Relaxed structures: R-3 BaSnF6(11-20) on Fd-3m C(100)

2 cells of BaSnF6(11-20) on 10 of C(100), with [1-10-1] along [011]; the film is strained by +3.1% and −0.7% in the plane and −0.6% along its normal. The learned potential PET-MAD placed the film on the substrate, for up to three pairs of terminations. DFT then relaxed up to 6 Å on each side of the interface, with the rest of the substrate held and the rest of the film rigid, and the same atoms of each slab alone.

The interface (10 Ba, 160 C, 60 F, 20 H and 10 Sn atoms), relaxed in r2SCAN+rVV10:
260
Lattice="-5.0329 0 0 -2.5165 -12.5823 0 0 0 48" pbc="T T F"
H -5.279 -11.323 7.044
H -2.762 -11.323 7.044
H -5.279 -8.806 7.044
H -2.762 -8.806 7.044
H -5.279 -6.29 7.044
H -2.762 -6.29 7.044
H -5.279 -3.773 7.044
H -2.762 -3.773 7.044
H -5.279 -1.257 7.044
H -2.762 -1.257 7.044
H -6.395 -11.327 7.809
H -3.878 -11.327 7.809
H -6.395 -8.81 7.809
H -3.878 -8.81 7.809
H -3.878 -6.294 7.809
H -1.362 -6.294 7.809
H -3.878 -3.777 7.809
H -1.362 -3.777 7.809
H -3.878 -1.261 7.809
H -1.362 -1.261 7.809
C -4.884 -11.323 8.061
C -2.368 -11.323 8.061
C -4.884 -8.807 8.061
C -2.368 -8.807 8.061
C -4.884 -6.29 8.061
C -2.368 -6.29 8.061
C -4.884 -3.774 8.061
C -2.368 -3.774 8.061
C -4.884 -1.257 8.061
C -2.368 -1.257 8.061
C -5.038 -10.065 8.896
C -2.522 -10.065 8.896
C -5.038 -7.549 8.896
C -2.522 -7.549 8.896
C -5.038 -5.032 8.896
C -2.522 -5.032 8.896
C -5.038 -2.516 8.896
C -2.522 -2.516 8.896
C -2.522 0.001 8.896
C -0.005 0.001 8.896
C -6.293 -10.065 9.795
C -3.776 -10.065 9.795
C -6.293 -7.549 9.795
C -3.776 -7.549 9.795
C -3.776 -5.032 9.795
C -1.26 -5.032 9.795
C -3.776 -2.516 9.795
C -1.26 -2.516 9.795
C -3.776 0 9.795
C -1.26 0 9.795
C -6.291 -11.324 10.678
C -3.774 -11.324 10.678
C -6.291 -8.808 10.678
C -3.774 -8.808 10.678
C -3.774 -6.291 10.678
C -1.258 -6.291 10.678
C -3.774 -3.775 10.678
C -1.258 -3.775 10.678
C -3.774 -1.258 10.678
C -1.258 -1.258 10.678
C -5.033 -11.324 11.566
C -2.517 -11.324 11.566
C -5.033 -8.808 11.566
C -2.517 -8.808 11.566
C -5.033 -6.292 11.566
C -2.517 -6.292 11.566
C -5.033 -3.775 11.566
C -2.517 -3.775 11.566
C -5.033 -1.259 11.566
C -2.517 -1.259 11.566
C -5.033 -10.066 12.452
C -2.517 -10.066 12.452
C -5.033 -7.549 12.452
C -2.517 -7.549 12.452
C -5.033 -5.033 12.452
C -2.517 -5.033 12.452
C -5.033 -2.517 12.452
C -2.517 -2.517 12.452
C -2.516 0 12.452
C 0 0 12.452
C -6.291 -10.066 13.342
C -3.775 -10.066 13.342
C -6.291 -7.549 13.342
C -3.775 -7.549 13.342
C -3.775 -5.033 13.342
C -1.258 -5.033 13.342
C -3.775 -2.517 13.342
C -1.258 -2.517 13.342
C -3.775 0 13.342
C -1.258 0 13.342
C -6.291 -11.324 14.231
C -3.775 -11.324 14.231
C -6.291 -8.808 14.231
C -3.775 -8.808 14.231
C -3.775 -6.291 14.231
C -1.258 -6.291 14.231
C -3.775 -3.775 14.231
C -1.258 -3.775 14.231
C -3.775 -1.258 14.231
C -1.258 -1.258 14.231
C -5.033 -11.324 15.121
C -2.517 -11.324 15.121
C -5.033 -8.808 15.121
C -2.517 -8.808 15.121
C -5.033 -6.291 15.121
C -2.517 -6.291 15.121
C -5.033 -3.775 15.121
C -2.517 -3.775 15.121
C -5.033 -1.258 15.121
C -2.517 -1.258 15.121
C -5.033 -10.066 16.011
C -2.517 -10.066 16.011
C -5.033 -7.549 16.011
C -2.517 -7.549 16.011
C -5.033 -5.033 16.011
C -2.517 -5.033 16.011
C -5.033 -2.517 16.011
C -2.517 -2.517 16.011
C -2.516 0 16.011
C 0 0 16.011
C -6.291 -10.066 16.9
C -3.775 -10.066 16.9
C -6.291 -7.549 16.9
C -3.775 -7.549 16.9
C -3.775 -5.033 16.9
C -1.258 -5.033 16.9
C -3.775 -2.517 16.9
C -1.258 -2.517 16.9
C -3.775 0 16.9
C -1.258 0 16.9
C -6.277 -11.325 17.79
C -3.787 -11.325 17.79
C -6.277 -8.807 17.79
C -3.787 -8.808 17.79
C -6.276 -6.291 17.79
C -3.788 -6.291 17.79
C -3.777 -3.776 17.789
C -1.257 -3.776 17.79
C -3.772 -1.258 17.789
C -1.261 -1.258 17.789
C -2.515 -11.334 18.613
C -2.516 -8.808 18.613
C -2.515 -6.284 18.611
C -5.033 -3.82 18.7
C -2.518 -3.74 18.658
C -5.033 -1.295 18.657
C -2.516 -1.214 18.7
C -5.032 -11.317 18.759
C -5.032 -8.81 18.758
C -5.032 -6.299 18.76
C -2.514 -10.072 19.446
C -2.513 -7.543 19.445
C -2.514 -5.022 19.453
C -5.029 -0.017 19.455
C -5.035 -2.628 19.58
C -2.517 -2.406 19.579
C -5.032 -12.572 19.695
C -5.031 -10.065 19.703
C -5.032 -7.553 19.702
C -5.033 -5.046 19.696
C -6.381 -10.07 20.505
C -3.681 -10.068 20.506
C -3.683 -7.551 20.505
C -6.38 -7.549 20.507
C -3.682 -5.029 20.508
C -1.351 -5.029 20.507
C -3.775 -2.52 20.515
C -1.259 -2.516 20.518
C -3.866 -0.006 20.509
C -1.165 -0.006 20.509
C -6.851 -11.328 21.199
C -3.195 -11.327 21.173
C -3.204 -8.81 21.183
C -1.832 -8.809 21.169
C -3.199 -6.291 21.174
C -1.818 -6.29 21.2
C -3.205 -3.76 21.183
C -1.83 -3.759 21.175
C -4.342 -1.278 21.183
C -0.689 -1.276 21.19
F -5.144 -3.855 23.391
F -4.006 -10.155 23.544
F -2.694 -2.09 23.706
F -6.392 -8.508 23.86
F -3.696 -7.365 24.418
F -4.996 -1.077 24.487
Sn -2.934 -9.145 24.844
Sn -4.165 -2.849 24.765
Ba -6.021 -6.034 24.935
Ba -4.777 -12.309 24.994
F -3.299 -4.607 25.098
F -7.147 -10.922 25.202
F -5.648 -3.438 25.957
F -4.43 -9.665 26.053
F -3.186 -2.055 26.313
F -1.985 -8.297 26.378
F -4.521 -6.888 27.041
F -0.746 -0.623 27.056
F -1.965 -5.553 27.441
F -5.728 -11.861 27.459
F -2.95 -10.571 28.128
F -4.21 -4.276 28.124
Sn -7.306 -12.365 28.55
Ba -5.437 -9.204 28.515
Sn -3.529 -6.073 28.544
Ba -1.645 -2.927 28.49
F -2.848 -7.873 28.944
F -4.106 -1.582 28.944
F -5.102 -6.575 29.631
F -1.327 -0.284 29.631
F -6.331 -11.521 30.036
F -2.557 -5.23 30.036
F -3.869 -10.074 30.668
F -5.128 -3.783 30.668
F -6.359 -8.727 31.073
F -2.584 -2.436 31.073
F -3.58 -7.431 31.757
F -4.838 -1.139 31.757
Ba -4.786 -12.369 32.173
Sn -2.899 -9.224 32.171
Ba -6.044 -6.077 32.173
Sn -4.157 -2.933 32.171
F -2.219 -11.019 32.583
F -3.477 -4.728 32.583
F -4.473 -9.721 33.269
F -0.698 -3.429 33.269
F -1.927 -8.375 33.674
F -3.186 -2.084 33.674
F -4.498 -6.929 34.307
F -0.724 -0.638 34.307
F -5.73 -11.873 34.712
F -1.955 -5.582 34.712
F -2.951 -10.576 35.396
F -4.209 -4.285 35.396
Sn -7.303 -12.376 35.798
Sn -3.528 -6.085 35.798
Ba -5.405 -9.232 35.863
Ba -1.63 -2.941 35.863
F -2.85 -7.88 36.23
F -4.108 -1.589 36.23
F -5.113 -6.582 36.884
F -1.338 -0.291 36.884
F -6.319 -11.533 37.295
F -2.544 -5.242 37.295
F -3.841 -10.108 38.052
F -5.099 -3.817 38.052
F -6.418 -8.727 38.38
F -2.643 -2.436 38.38
F -3.739 -7.511 39.18
F -4.997 -1.22 39.18
Ba -4.814 -12.377 39.386
Ba -6.072 -6.086 39.386
Sn -2.877 -9.261 39.593
Sn -4.136 -2.97 39.593
F -7.094 -11.04 39.945
F -3.319 -4.749 39.945
F -4.362 -9.967 40.66
F -5.62 -3.676 40.66
F -1.908 -8.207 40.934
F -3.166 -1.916 40.934

The strained slab of R-3 BaSnF6(11-20) alone (10 Ba, 60 F and 10 Sn atoms), relaxed in r2SCAN+rVV10:
80
Lattice="-5.0329 0 0 -2.5165 -12.5823 0 0 0 30.72" pbc="T T F"
F -3.818 -10.354 6.626
F -5.077 -4.062 6.626
F -6.393 -8.612 6.898
F -2.618 -2.321 6.898
F -3.658 -7.537 7.614
F -4.916 -1.245 7.614
Sn -2.842 -9.31 7.965
Sn -4.1 -3.019 7.966
Ba -4.679 -12.481 8.156
Ba -5.938 -6.19 8.156
F -7.014 -11.063 8.358
F -3.239 -4.772 8.358
F -4.331 -9.848 9.173
F -5.589 -3.557 9.173
F -1.874 -8.464 9.496
F -3.132 -2.173 9.496
F -4.435 -7.033 10.24
F -0.66 -0.742 10.24
F -5.643 -11.989 10.646
F -1.869 -5.698 10.646
F -2.867 -10.693 11.311
F -4.126 -4.402 11.311
Sn -7.223 -12.487 11.737
Ba -5.347 -9.338 11.683
Sn -3.448 -6.196 11.737
Ba -1.572 -3.047 11.683
F -2.766 -7.995 12.132
F -4.024 -1.704 12.132
F -5.021 -6.697 12.819
F -1.246 -0.406 12.819
F -6.25 -11.643 13.224
F -2.475 -5.352 13.224
F -3.788 -10.196 13.856
F -5.046 -3.905 13.856
F -6.278 -8.849 14.261
F -2.503 -2.558 14.261
F -3.498 -7.553 14.945
F -4.757 -1.262 14.945
Ba -4.704 -12.491 15.361
Sn -2.817 -9.346 15.359
Ba -5.963 -6.199 15.361
Sn -4.076 -3.055 15.359
F -7.17 -11.141 15.771
F -3.395 -4.849 15.771
F -4.391 -9.843 16.457
F -5.65 -3.551 16.457
F -1.846 -8.497 16.862
F -3.104 -2.206 16.862
F -4.417 -7.051 17.495
F -0.642 -0.76 17.495
F -5.649 -11.995 17.899
F -1.874 -5.704 17.899
F -2.869 -10.698 18.584
F -4.128 -4.407 18.584
Sn -7.221 -12.498 18.986
Sn -3.446 -6.207 18.986
Ba -5.323 -9.354 19.051
Ba -1.548 -3.063 19.051
F -2.768 -8.002 19.419
F -4.026 -1.711 19.419
F -5.031 -6.704 20.072
F -1.257 -0.413 20.072
F -6.237 -11.655 20.483
F -2.463 -5.364 20.483
F -3.76 -10.23 21.24
F -5.018 -3.938 21.24
F -6.337 -8.849 21.568
F -2.562 -2.558 21.568
F -3.657 -7.633 22.368
F -4.916 -1.342 22.368
Ba -4.732 -12.499 22.574
Ba -5.99 -6.208 22.574
Sn -2.796 -9.383 22.78
Sn -4.054 -3.092 22.78
F -7.012 -11.162 23.133
F -3.237 -4.871 23.133
F -4.281 -10.089 23.848
F -5.539 -3.798 23.848
F -1.826 -8.329 24.122
F -3.084 -2.038 24.122
